Relaxed point defects in ZnMg3O4 (P63mc)

Each is one defect in a periodic cell, named by the atoms that it adds and removes. Nearby atoms may have rearranged, and its site needn't be the most stable one. Unless it was free, the lattice is the bulk crystal's, which may come from another functional.

Li in place of one Mg atom (LiMg71O96Zn24, charge -1), relaxed in r2SCAN:
192
Lattice="6.5341 -11.3173 0 -6.5341 -11.3173 0 0 0 -15.3224" pbc="T T T"
Li -1.641 -10.369 -15.288
O -0.002 -18.861 -13.33
O -1.648 -16.045 -13.349
O 1.648 -16.042 -13.343
O -3.276 -13.212 -13.323
O 0.01 -13.198 -13.341
O 3.268 -13.204 -13.326
O -4.926 -10.387 -13.341
O -1.623 -10.38 -13.266
O 1.633 -10.386 -13.341
O 4.916 -10.382 -13.343
O -3.269 -7.517 -13.341
O 0.004 -7.533 -13.323
O 3.27 -7.528 -13.349
O -1.648 -4.72 -13.341
O 1.648 -4.724 -13.342
O -0.004 -1.872 -13.341
Mg 0.003 -20.737 -12.776
Mg -1.624 -17.925 -12.775
Mg 1.626 -17.927 -12.776
Mg -3.266 -15.079 -12.776
Zn -0.001 -15.09 -12.779
Mg 3.265 -15.079 -12.773
Mg -4.889 -12.265 -12.777
Mg -1.644 -12.253 -12.814
Mg 1.641 -12.265 -12.775
Mg 4.891 -12.264 -12.774
Zn -3.248 -9.443 -12.818
Mg -0.012 -9.425 -12.814
Zn 3.267 -9.431 -12.779
Mg -1.624 -6.609 -12.777
Mg 1.625 -6.608 -12.776
Zn 0.002 -3.774 -12.776
O -0.007 -20.762 -10.793
O -1.648 -17.911 -10.792
O 1.643 -17.906 -10.793
O -3.268 -15.113 -10.793
O 0.002 -15.097 -10.775
O 3.268 -15.105 -10.792
O -4.921 -12.256 -10.794
O -1.621 -12.271 -10.806
O 1.625 -12.255 -10.793
O 4.915 -12.253 -10.792
O -3.283 -9.422 -10.782
O 0.016 -9.435 -10.805
O 3.274 -9.429 -10.775
O -1.647 -6.586 -10.794
O 1.654 -6.588 -10.794
O 0 -3.772 -10.773
Mg -1.643 -10.368 -10.291
Zn 0.001 -18.862 -10.222
Mg -1.625 -16.028 -10.219
Mg 1.626 -16.027 -10.217
Zn -3.266 -13.204 -10.234
Mg -0.001 -13.217 -10.235
Zn 3.267 -13.203 -10.219
Mg -4.892 -10.368 -10.233
Mg 1.644 -10.367 -10.235
Mg 4.892 -10.37 -10.217
Mg -3.268 -7.556 -10.233
Mg 3.267 -7.556 -10.219
Zn 0.001 -7.545 -10.234
Mg -1.624 -4.709 -10.216
Mg 1.624 -4.71 -10.217
Mg -0.001 -1.898 -10.216
O 0.003 -13.191 -8.253
O -4.919 -10.383 -8.251
O -1.618 -10.383 -8.29
O 1.623 -10.384 -8.253
O -3.268 -7.525 -8.25
O -0.001 -18.862 -8.221
O -1.647 -16.043 -8.238
O 1.646 -16.041 -8.236
O -3.27 -13.207 -8.232
O 3.268 -13.204 -8.219
O 4.914 -10.381 -8.236
O 0.001 -7.54 -8.232
O 3.269 -7.529 -8.238
O -1.648 -4.722 -8.236
O 1.649 -4.724 -8.236
O -0.002 -1.872 -8.236
Mg 0.003 -20.739 -7.665
Mg -1.624 -17.925 -7.66
Mg 1.627 -17.926 -7.666
Mg -3.265 -15.077 -7.665
Zn -0.001 -15.086 -7.664
Mg 3.266 -15.08 -7.663
Mg -4.889 -12.264 -7.672
Mg -1.643 -12.26 -7.699
Mg 1.639 -12.264 -7.671
Mg 4.892 -12.264 -7.663
Zn -3.26 -9.436 -7.696
Mg -0.006 -9.423 -7.698
Zn 3.263 -9.433 -7.664
Mg -1.625 -6.61 -7.672
Mg 1.624 -6.609 -7.665
Zn 0.001 -3.774 -7.662
O 0.001 -20.766 -5.687
O -1.649 -17.91 -5.68
O 1.651 -17.911 -5.687
O -3.266 -15.106 -5.687
O 0.001 -15.086 -5.666
O 3.266 -15.107 -5.684
O -4.914 -12.251 -5.695
O 4.916 -12.251 -5.684
O -1.62 -12.25 -5.722
O 1.615 -12.25 -5.692
O -3.264 -9.433 -5.699
O -0.003 -9.447 -5.722
O 3.264 -9.434 -5.666
O -1.649 -6.594 -5.695
O 1.648 -6.594 -5.687
O 0.001 -3.773 -5.664
Zn 0.004 -18.864 -5.11
Mg -1.624 -16.024 -5.106
Mg 1.623 -16.029 -5.105
Zn -3.259 -13.195 -5.113
Mg -0.011 -13.205 -5.11
Zn 3.262 -13.2 -5.113
Mg -4.881 -10.367 -5.111
Mg -1.641 -10.37 -5.129
Mg 1.628 -10.364 -5.111
Mg 4.892 -10.367 -5.105
Mg -3.264 -7.565 -5.111
Zn -0.003 -7.556 -5.114
Mg 3.264 -7.558 -5.106
Mg -1.624 -4.715 -5.109
Mg 1.627 -4.711 -5.106
Mg 0.005 -1.895 -5.109
O -1.618 -10.383 -3.171
O 0.002 -18.863 -3.114
O -1.648 -16.042 -3.129
O 1.646 -16.045 -3.128
O -3.26 -13.197 -3.124
O -0.008 -13.18 -3.136
O 3.265 -13.202 -3.117
O -4.91 -10.385 -3.142
O 1.608 -10.38 -3.136
O 4.918 -10.379 -3.128
O -0.002 -7.554 -3.125
O -3.262 -7.532 -3.142
O 3.268 -7.529 -3.129
O -1.648 -4.726 -3.132
O 1.652 -4.726 -3.129
O 0.002 -1.87 -3.132
Mg -1.623 -17.925 -2.551
Mg 1.635 -17.935 -2.55
Zn -0.001 -15.078 -2.554
Mg 3.266 -15.08 -2.558
Mg -4.884 -12.261 -2.555
Mg 1.635 -12.262 -2.557
Mg 4.892 -12.264 -2.559
Zn 3.256 -9.437 -2.554
Mg -1.625 -6.616 -2.555
Zn 0.002 -3.774 -2.559
Mg 0.014 -20.742 -2.55
Mg -3.264 -15.069 -2.549
Mg -1.646 -12.236 -2.508
Zn -3.238 -9.448 -2.5
Mg -0.027 -9.432 -2.509
Mg 1.618 -6.615 -2.55
O 0.002 -20.772 -0.573
O -1.646 -17.912 -0.573
O 1.657 -17.909 -0.573
O -3.274 -15.112 -0.576
O 0.011 -15.091 -0.558
O 3.274 -15.104 -0.581
O -4.922 -12.26 -0.581
O -1.618 -12.287 -0.565
O 1.629 -12.258 -0.58
O 4.918 -12.259 -0.582
O -3.286 -9.42 -0.561
O 0.031 -9.43 -0.566
O 3.274 -9.44 -0.558
O -1.645 -6.583 -0.581
O 1.65 -6.584 -0.576
O -0.005 -3.769 -0.562
Zn 0.011 -18.868 -0.011
Mg -1.624 -16.02 -0.009
Mg 1.634 -16.028 -0.003
Zn -3.242 -13.177 -0.01
Mg -0.01 -13.197 -0.003
Zn 3.267 -13.203 -0.007
Mg -4.859 -10.374 -0.001
Mg 1.622 -10.368 -0.003
Mg 4.897 -10.376 -0.002
Mg -3.246 -7.581 -0.001
Zn -0.01 -7.579 -0.01
Mg 3.26 -7.56 -0.009
Mg -1.623 -4.714 0
Mg 1.621 -4.708 -0.002
Mg 0.004 -1.896 0

Li in place of one Mg atom (LiMg71O96Zn24, charge +1), relaxed in r2SCAN:
192
Lattice="6.5341 -11.3173 0 -6.5341 -11.3173 0 0 0 -15.3224" pbc="T T T"
Mg -1.611 -16.014 -15.316
Zn 3.355 -13.253 -15.302
Mg 0.141 -13.159 -15.32
Mg 1.667 -10.516 -15.319
Mg -4.919 -10.328 -15.319
Mg -3.316 -7.552 -15.319
Mg 3.264 -7.573 -15.315
Zn -3.585 -13.347 -15.214
Zn -0.033 -7.194 -15.214
Li -1.877 -10.233 -15.104
O 1.635 -16.016 -13.355
O -0.007 -13.156 -13.366
O 1.59 -10.391 -13.365
O 4.888 -10.383 -13.354
O -1.639 -4.737 -13.357
O 1.657 -4.728 -13.369
O 0.018 -1.87 -13.356
O -0.019 -18.85 -13.334
O -1.656 -16.025 -13.344
O -3.264 -13.193 -13.338
O 3.283 -13.211 -13.309
O -4.946 -10.377 -13.341
O -0.007 -7.551 -13.338
O -3.286 -7.503 -13.34
O 3.25 -7.527 -13.343
O -1.662 -10.357 -13.221
Mg -0.028 -20.725 -12.774
Mg -1.638 -17.915 -12.768
Mg 1.601 -17.904 -12.774
Zn -0.008 -15.068 -12.771
Mg 3.27 -15.089 -12.759
Mg 4.904 -12.262 -12.759
Zn -3.303 -9.409 -12.751
Zn 3.245 -9.434 -12.771
Zn 0.003 -3.774 -12.768
Mg -3.266 -15.087 -12.729
Mg 1.653 -12.272 -12.746
Mg -4.905 -12.236 -12.729
Mg -1.638 -12.233 -12.747
Mg -0.025 -9.439 -12.746
Mg -1.656 -6.608 -12.73
Mg 1.632 -6.601 -12.73
O -0.022 -20.756 -10.798
O -1.667 -17.899 -10.791
O 1.631 -17.894 -10.798
O -3.279 -15.102 -10.769
O -0.01 -15.079 -10.779
O 3.27 -15.111 -10.785
O -4.916 -12.251 -10.77
O -1.629 -12.262 -10.77
O 1.617 -12.25 -10.781
O 4.922 -12.25 -10.786
O 0.005 -9.431 -10.77
O 3.253 -9.426 -10.779
O -1.649 -6.592 -10.771
O 1.639 -6.585 -10.771
O 0.003 -3.773 -10.775
O -3.3 -9.411 -10.745
Zn -0.012 -18.854 -10.223
Mg -1.63 -16.021 -10.198
Mg 1.615 -16.018 -10.215
Zn -3.273 -13.201 -10.177
Mg -0.004 -13.211 -10.201
Zn 3.273 -13.206 -10.218
Mg -4.918 -10.359 -10.208
Mg -1.661 -10.357 -10.241
Mg 1.638 -10.366 -10.2
Mg 4.879 -10.363 -10.214
Mg 3.26 -7.553 -10.196
Mg -3.288 -7.536 -10.207
Zn -0.005 -7.538 -10.177
Mg -1.621 -4.708 -10.196
Mg 1.619 -4.707 -10.175
Mg 0 -1.899 -10.195
O -0.01 -18.855 -8.227
O -1.659 -16.032 -8.221
O 1.642 -16.032 -8.24
O -3.28 -13.205 -8.19
O 0.002 -13.188 -8.229
O 3.275 -13.207 -8.225
O -4.941 -10.387 -8.236
O -1.627 -10.377 -8.242
O 1.621 -10.383 -8.228
O 4.905 -10.38 -8.24
O -3.275 -7.502 -8.236
O -0.005 -7.531 -8.191
O 3.255 -7.523 -8.22
O -1.644 -4.722 -8.219
O 1.648 -4.722 -8.198
O 0.001 -1.874 -8.219
Mg -0.015 -20.728 -7.662
Mg -1.631 -17.919 -7.659
Mg 1.61 -17.914 -7.662
Zn -0.002 -15.091 -7.661
Mg 3.264 -15.08 -7.659
Mg -1.645 -12.266 -7.681
Mg 1.651 -12.27 -7.673
Mg 4.892 -12.261 -7.659
Zn -3.292 -9.416 -7.712
Mg 0 -9.417 -7.68
Zn 3.267 -9.428 -7.66
Mg -3.27 -15.074 -7.621
Mg -4.9 -12.258 -7.635
Mg -1.635 -6.603 -7.635
Mg 1.62 -6.605 -7.623
Zn -0.004 -3.77 -7.633
O -0.017 -20.755 -5.686
O -1.659 -17.903 -5.682
O 1.633 -17.899 -5.686
O -0.002 -15.09 -5.665
O 3.267 -15.112 -5.681
O -1.618 -12.253 -5.699
O 1.628 -12.256 -5.698
O 4.922 -12.246 -5.681
O -3.31 -9.405 -5.724
O 0.003 -9.445 -5.698
O 3.267 -9.427 -5.664
O -3.269 -15.092 -5.632
O -4.905 -12.246 -5.649
O -1.647 -6.602 -5.649
O 1.637 -6.597 -5.634
O 0 -3.771 -5.637
Mg -1.684 -10.343 -5.23
Zn -0.008 -18.856 -5.115
Mg -1.618 -16.029 -5.101
Mg 1.621 -16.023 -5.106
Zn -3.254 -13.183 -5.09
Mg 0.008 -13.212 -5.137
Zn 3.274 -13.206 -5.126
Mg 1.646 -10.375 -5.137
Mg 4.888 -10.366 -5.106
Mg -4.905 -10.347 -5.11
Mg -3.291 -7.553 -5.11
Zn -0.009 -7.563 -5.09
Mg 3.272 -7.559 -5.1
Mg -1.628 -4.711 -5.102
Mg 1.622 -4.708 -5.084
Mg 0.001 -1.891 -5.102
O -1.707 -10.33 -3.29
O 0.013 -13.17 -3.155
O 1.613 -10.4 -3.155
O -0.015 -18.851 -3.116
O -1.642 -16.032 -3.12
O 1.64 -16.028 -3.124
O 3.298 -13.219 -3.137
O -4.937 -10.366 -3.136
O 4.901 -10.38 -3.124
O -3.29 -7.515 -3.135
O 3.264 -7.536 -3.119
O -1.636 -4.735 -3.12
O 1.658 -4.727 -3.098
O 0.018 -1.873 -3.119
O -3.215 -13.157 -3.043
O -0.012 -7.611 -3.043
Mg -1.584 -12.15 -2.673
Mg -0.07 -9.527 -2.674
Mg -0.014 -20.724 -2.561
Mg -1.633 -17.917 -2.56
Mg 1.608 -17.916 -2.561
Mg -3.25 -15.057 -2.584
Zn 0 -15.067 -2.573
Mg 3.272 -15.086 -2.568
Mg 1.679 -12.285 -2.583
Mg 4.902 -12.265 -2.568
Mg -4.883 -12.237 -2.58
Zn 3.249 -9.441 -2.573
Mg -1.643 -6.626 -2.58
Mg 1.615 -6.628 -2.585
Zn 0 -3.772 -2.561
Zn -3.284 -9.42 -2.522
O -0.985 -11.627 -0.759
O -0.222 -10.304 -0.759
O -0.045 -20.749 -0.58
O -1.679 -17.892 -0.579
O 1.613 -17.878 -0.579
O -3.255 -15.084 -0.589
O 3.264 -15.126 -0.589
O -0.028 -15.016 -0.562
O 1.772 -12.338 -0.612
O -4.937 -12.227 -0.587
O 4.931 -12.236 -0.59
O -3.338 -9.39 -0.567
O 3.191 -9.442 -0.562
O -1.68 -6.587 -0.587
O 1.638 -6.612 -0.59
O 0.01 -3.776 -0.548
Zn -0.019 -18.85 -0.008
Mg 1.601 -16 -0.012
Mg 4.857 -10.359 -0.01
Mg -1.643 -4.685 -0.01
Mg 1.638 -4.716 -0.022
Mg -0.032 -1.889 -0.008

One O vacancy (Mg36O47Zn12, charge +2), relaxed in r2SCAN:
95
Lattice="0 0 -10.2149 0 -11.3173 0 -9.8011 -5.6587 0" pbc="T T T"
O -8.17 -10.379 -8.27
O -1.628 -10.371 -8.271
O -9.782 -13.215 -8.225
O -6.534 -13.175 -8.234
O -3.267 -13.184 -8.218
O -4.921 -10.367 -8.243
O -6.551 -7.557 -8.219
O -3.252 -7.537 -8.236
O -8.19 -4.731 -8.234
O -1.64 -4.737 -8.237
O -0.018 -1.874 -8.244
Mg -8.204 -12.224 -7.677
Mg -4.886 -12.242 -7.665
Mg -1.627 -12.219 -7.69
Mg -6.567 -9.459 -7.689
Zn -3.256 -9.477 -7.667
Zn -9.764 -9.422 -7.67
Mg -0.049 -9.419 -7.676
Mg -8.177 -6.626 -7.667
Mg -1.603 -6.622 -7.67
Zn -6.899 -14.878 -7.518
Mg -4.904 -6.989 -7.496
Mg -2.935 -3.576 -7.495
O -9.787 -15.116 -5.707
O -8.137 -12.259 -5.708
O -4.907 -12.246 -5.697
O -6.534 -9.439 -5.715
O -3.268 -9.421 -5.682
O -8.185 -6.603 -5.698
O -1.627 -6.607 -5.699
O -0.011 -3.779 -5.684
O -1.625 -0.939 -5.717
O -4.873 -6.572 -5.621
O -6.512 -3.785 -5.645
O -3.28 -3.812 -5.62
Zn -9.78 -13.214 -5.114
Mg -6.519 -13.174 -5.091
Zn -3.266 -13.149 -5.089
Mg -8.175 -10.371 -5.114
Mg -4.895 -10.358 -5.113
Mg -1.639 -10.37 -5.114
Zn -6.582 -7.569 -5.09
Mg -3.211 -7.567 -5.074
Mg -1.588 -4.754 -5.074
Mg -8.185 -4.744 -5.092
Mg -0.012 -1.901 -5.113
Mg -4.907 -4.713 -4.965
O -9.781 -13.215 -3.125
O -6.526 -13.175 -3.13
O -3.263 -13.181 -3.119
O -8.152 -10.385 -3.144
O -4.915 -10.375 -3.139
O -1.617 -10.384 -3.142
O -6.551 -7.562 -3.119
O -3.233 -7.547 -3.122
O -8.192 -4.74 -3.13
O -1.617 -4.746 -3.122
O -0.007 -1.876 -3.138
O -4.882 -4.727 -2.916
Zn -6.649 -15.028 -2.572
Mg -8.18 -12.255 -2.555
Mg -1.63 -12.253 -2.553
Zn -3.262 -9.456 -2.553
Zn -9.778 -9.428 -2.553
Mg -6.54 -9.439 -2.554
Mg -0.012 -9.423 -2.553
Mg -4.898 -6.724 -2.582
Mg -3.161 -3.714 -2.582
Mg -4.885 -12.247 -2.545
Mg -8.172 -6.625 -2.545
Mg -1.596 -6.625 -2.537
Mg -4.913 -4.711 -0.707
O -9.796 -15.107 -0.578
O -8.149 -12.254 -0.58
O -4.914 -12.254 -0.568
O -1.623 -12.252 -0.577
O -6.536 -9.45 -0.579
O -3.272 -9.428 -0.562
O -8.179 -6.597 -0.567
O -4.89 -6.623 -0.585
O -1.641 -6.597 -0.565
O -3.248 -3.772 -0.584
O -0.007 -3.773 -0.562
O -6.556 -15.078 -0.548
Zn -9.791 -13.205 -0.012
Mg -6.534 -13.201 -0.012
Zn -3.268 -13.187 -0.014
Mg -8.183 -10.37 -0.031
Mg -4.893 -10.364 -0.012
Mg -1.644 -10.364 -0.032
Zn -6.545 -7.561 -0.016
Mg -3.256 -7.557 -0.007
Mg -8.17 -4.719 -0.012
Mg -1.621 -4.719 -0.007
Mg -0.008 -1.9 -0.013

One Mg vacancy (Mg35O48Zn12, charge -2), relaxed in r2SCAN:
95
Lattice="0 0 -10.2149 0 -11.3173 0 -9.8011 -5.6587 0" pbc="T T T"
Mg -8.172 -10.373 -10.197
Mg -1.638 -10.372 -10.195
Mg -4.893 -10.344 -10.214
Mg -0.022 -1.909 -10.213
O -8.202 -16.044 -8.242
O -6.542 -13.164 -8.244
O -3.264 -13.177 -8.211
O -8.161 -10.383 -8.219
O -4.915 -10.371 -8.229
O -1.622 -10.377 -8.217
O -6.556 -7.562 -8.214
O -3.256 -7.539 -8.244
O -0.002 -7.544 -8.214
O -1.633 -4.73 -8.244
O -0.01 -1.875 -8.229
Zn -6.552 -15.075 -7.687
Mg -8.178 -12.266 -7.666
Mg -4.896 -12.265 -7.674
Mg -1.644 -12.26 -7.657
Mg -6.54 -9.424 -7.659
Zn -3.269 -9.424 -7.662
Mg 0.001 -9.42 -7.665
Mg -8.161 -6.604 -7.674
Mg -4.918 -6.614 -7.704
Mg -1.632 -6.604 -7.673
O -4.905 -4.713 -7.677
Mg -3.264 -3.753 -7.703
Zn -0.009 -3.776 -7.662
O -8.162 -12.239 -5.69
O -4.92 -12.236 -5.697
O -1.609 -12.237 -5.683
O -6.542 -9.468 -5.685
O -9.789 -9.433 -5.662
O -3.26 -9.442 -5.662
O -0.014 -9.444 -5.688
O -4.89 -6.698 -5.696
O -8.197 -6.6 -5.696
O -1.64 -6.598 -5.693
O -3.18 -3.734 -5.694
O -6.614 -15.043 -5.646
Mg -4.907 -4.713 -5.396
Mg -8.17 -16.032 -5.097
Zn -9.792 -13.204 -5.114
Mg -6.538 -13.202 -5.097
Zn -3.273 -13.196 -5.11
Mg -8.175 -10.372 -5.092
Mg -4.894 -10.364 -5.103
Mg -1.638 -10.369 -5.093
Mg -3.263 -7.56 -5.106
Zn -6.54 -7.55 -5.112
Mg -1.62 -4.711 -5.106
Mg -0.007 -1.898 -5.104
O -4.886 -4.724 -3.314
O -9.792 -13.209 -3.114
O -6.526 -13.153 -3.142
O -3.279 -13.183 -3.128
O -8.159 -10.383 -3.119
O -4.912 -10.366 -3.126
O -1.619 -10.38 -3.12
O -6.557 -7.549 -3.129
O -3.252 -7.528 -3.142
O -8.206 -4.748 -3.142
O -1.64 -4.738 -3.142
O -0.014 -1.878 -3.127
Mg -4.92 -6.557 -2.557
Mg -1.622 -6.609 -2.553
Mg -3.316 -3.78 -2.556
Mg -9.784 -15.089 -2.53
Mg -8.161 -12.275 -2.53
Mg -4.895 -12.257 -2.542
Mg -6.535 -9.409 -2.531
Zn -3.266 -9.411 -2.536
Mg -8.167 -6.609 -2.543
Zn -6.467 -3.81 -2.546
Zn -0.02 -3.78 -2.536
Mg -1.656 -0.955 -2.531
O -6.718 -14.983 -0.664
O -4.891 -6.817 -0.655
O -3.077 -3.672 -0.653
O -8.156 -12.232 -0.559
O -4.907 -12.217 -0.568
O -1.602 -12.222 -0.565
O -6.552 -9.476 -0.565
O -0.019 -9.458 -0.559
O -8.211 -6.617 -0.569
O -1.619 -6.611 -0.58
O -9.778 -9.444 -0.546
O -3.245 -9.446 -0.545
Zn -9.773 -13.221 -0.011
Mg -6.512 -13.229 -0.015
Zn -6.519 -7.52 -0.016
Mg -3.269 -7.542 -0.018
Mg -8.133 -4.721 -0.014
Mg -1.637 -4.716 -0.018
Zn -3.277 -1.911 -0.012

One Mg vacancy (Mg35O48Zn12, charge -1, atomic moments summing to 0.8 μB), relaxed in r2SCAN:
95
Lattice="0 0 -10.2149 0 -11.3173 0 -9.8011 -5.6587 0" pbc="T T T"
Mg -8.178 -10.372 -10.204
Mg -1.638 -10.368 -10.203
Mg -4.889 -10.347 -10.208
Mg -0.017 -1.911 -10.207
O -8.191 -16.041 -8.243
O -6.539 -13.174 -8.245
O -3.264 -13.185 -8.223
O -8.16 -10.385 -8.228
O -4.914 -10.377 -8.229
O -1.618 -10.378 -8.227
O -6.55 -7.56 -8.219
O -3.264 -7.534 -8.245
O -0.004 -7.542 -8.217
O -1.642 -4.725 -8.245
O -0.005 -1.872 -8.228
Mg -9.799 -15.078 -7.66
Zn -6.549 -15.075 -7.662
Mg -8.178 -12.268 -7.66
Mg -4.894 -12.267 -7.663
Mg -1.643 -12.26 -7.657
Mg -6.54 -9.427 -7.657
Zn -3.267 -9.425 -7.662
Mg -8.157 -6.603 -7.662
Mg -4.917 -6.62 -7.671
Mg -1.635 -6.603 -7.664
O -4.902 -4.714 -7.695
Mg -3.259 -3.75 -7.668
Zn -0.006 -3.776 -7.662
O -8.159 -12.242 -5.684
O -4.919 -12.238 -5.688
O -1.611 -12.238 -5.682
O -6.542 -9.466 -5.683
O -9.788 -9.434 -5.663
O -3.259 -9.442 -5.663
O -0.011 -9.447 -5.682
O -4.891 -6.692 -5.671
O -8.194 -6.6 -5.685
O -1.641 -6.598 -5.685
O -3.186 -3.738 -5.668
O -6.606 -15.048 -5.632
Mg -4.905 -4.715 -5.381
Mg -8.172 -16.033 -5.097
Zn -9.792 -13.206 -5.114
Mg -6.537 -13.199 -5.098
Zn -3.27 -13.189 -5.11
Mg -8.175 -10.372 -5.094
Mg -4.892 -10.361 -5.105
Mg -1.639 -10.37 -5.095
Zn -6.544 -7.557 -5.109
Mg -3.259 -7.565 -5.103
Mg -1.612 -4.714 -5.103
Mg -0.008 -1.9 -5.105
O -4.895 -4.721 -3.3
O -9.794 -13.207 -3.112
O -6.526 -13.164 -3.13
O -3.276 -13.183 -3.12
O -8.159 -10.384 -3.118
O -4.913 -10.368 -3.125
O -1.616 -10.379 -3.118
O -6.556 -7.55 -3.119
O -3.255 -7.527 -3.133
O -8.192 -4.74 -3.128
O -1.643 -4.735 -3.133
O -0.011 -1.875 -3.126
Mg -4.92 -6.566 -2.6
Mg -1.622 -6.61 -2.554
Zn -6.476 -3.799 -2.609
Mg -3.31 -3.775 -2.607
Mg -9.79 -15.083 -2.539
Mg -8.169 -12.271 -2.54
Mg -4.891 -12.251 -2.547
Mg -1.651 -12.269 -2.545
Mg -6.536 -9.415 -2.544
Zn -3.266 -9.415 -2.547
Mg -8.168 -6.614 -2.546
Zn -0.016 -3.778 -2.547
O -6.701 -14.99 -0.699
O -4.908 -6.805 -0.665
O -3.107 -3.667 -0.666
O -8.151 -12.243 -0.566
O -4.905 -12.22 -0.572
O -1.611 -12.236 -0.57
O -6.547 -9.465 -0.569
O -0.002 -9.455 -0.564
O -9.795 -9.443 -0.552
O -3.251 -9.436 -0.553
O -8.203 -6.619 -0.57
O -1.628 -6.606 -0.579
Zn -9.782 -13.212 -0.005
Mg -6.509 -13.205 -0.004
Zn -3.276 -13.203 -0.009
Zn -6.535 -7.54 -0.004
Mg -3.261 -7.544 -0.009
Mg -8.148 -4.737 -0.002
Mg -1.636 -4.725 -0.008

One interstitial O atom (Mg36O49Zn12, charge -2), loosely relaxed in r2SCAN:
97
Lattice="0 0 -10.2149 0 -11.3173 0 -9.8011 -5.6587 0" pbc="T T T"
Mg -6.502 -13.188 -10.174
Mg -8.173 -10.414 -10.173
Mg -4.935 -10.353 -10.173
Mg -3.305 -7.529 -10.173
Mg -1.633 -4.754 -10.173
Mg -4.871 -4.695 -10.174
O -8.181 -16.039 -8.36
O -1.624 -10.382 -8.361
O -0.003 -1.874 -8.361
O -6.523 -7.554 -8.27
O -0.003 -7.53 -8.27
O -3.284 -1.895 -8.27
O -6.533 -13.182 -8.202
O -8.154 -10.388 -8.201
O -4.923 -10.382 -8.201
O -3.273 -7.525 -8.201
O -4.884 -4.723 -8.202
O -1.653 -4.73 -8.201
Mg -8.171 -6.602 -7.752
Mg -1.636 -0.944 -7.752
Zn -6.587 -15.119 -7.65
Zn -3.217 -9.463 -7.651
Mg -0.003 -9.433 -7.75
Zn -0.004 -3.714 -7.651
Mg -8.188 -12.276 -7.645
Mg -4.882 -12.268 -7.646
Mg -6.541 -9.41 -7.645
Mg -4.924 -6.61 -7.646
Mg -1.619 -6.617 -7.645
Mg -3.266 -3.752 -7.646
O -0.002 -9.37 -5.803
O -8.114 -6.635 -5.805
O -1.69 -0.976 -5.805
O -4.929 -12.263 -5.681
O -8.158 -12.238 -5.681
O -6.522 -9.454 -5.681
O -3.209 -9.467 -5.656
O -4.877 -6.605 -5.681
O -1.648 -6.58 -5.681
O -6.596 -3.808 -5.656
O -3.284 -3.795 -5.681
O -0.002 -3.703 -5.655
Mg -6.55 -13.233 -5.107
Mg -4.871 -10.372 -5.107
Mg -8.189 -10.35 -5.108
Mg -3.257 -7.575 -5.107
Zn -0.003 -7.551 -5.117
Zn -6.541 -7.544 -5.116
Mg -4.934 -4.714 -5.107
Mg -1.617 -4.691 -5.108
Zn -3.265 -1.885 -5.117
Mg -1.516 -10.446 -4.972
Mg -8.289 -4.787 -4.973
Mg -0.002 -1.748 -4.972
O -0.003 -0.002 -3.917
O -3.204 -13.166 -3.12
O -6.446 -13.121 -3.14
O -8.144 -10.495 -3.14
O -5.021 -10.338 -3.14
O -0.003 -7.621 -3.121
O -6.603 -7.507 -3.12
O -3.361 -7.462 -3.14
O -1.663 -4.836 -3.141
O -4.786 -4.679 -3.139
O -7.896 -15.874 -2.936
O -1.912 -10.215 -2.933
O -0.003 -2.203 -2.93
Mg -1.494 -12.177 -2.672
Mg -0.003 -9.596 -2.673
Mg -8.313 -6.519 -2.673
Mg -8.154 -12.362 -2.561
Mg -4.824 -12.196 -2.562
Mg -6.633 -9.396 -2.561
Mg -1.653 -6.703 -2.561
Mg -4.983 -6.537 -2.561
Mg -3.174 -3.737 -2.562
Zn -6.324 -14.967 -2.49
Zn -3.484 -9.308 -2.489
Zn -0.003 -4.019 -2.49
O -8.136 -12.285 -0.572
O -4.901 -12.22 -0.573
O -6.573 -9.451 -0.572
O -0.002 -9.46 -0.646
O -8.194 -6.588 -0.646
O -4.907 -6.562 -0.572
O -1.671 -6.625 -0.572
O -3.233 -3.792 -0.573
O -1.612 -0.93 -0.645
O -3.364 -9.377 -0.484
O -0.002 -3.883 -0.484
O -6.442 -3.719 -0.485
Mg -1.683 -10.347 -0.155
Mg -8.123 -4.689 -0.153
Mg -0.002 -1.942 -0.156
Zn -3.23 -13.181 -0.057
Zn -0.004 -7.592 -0.057
Zn -6.578 -7.523 -0.057
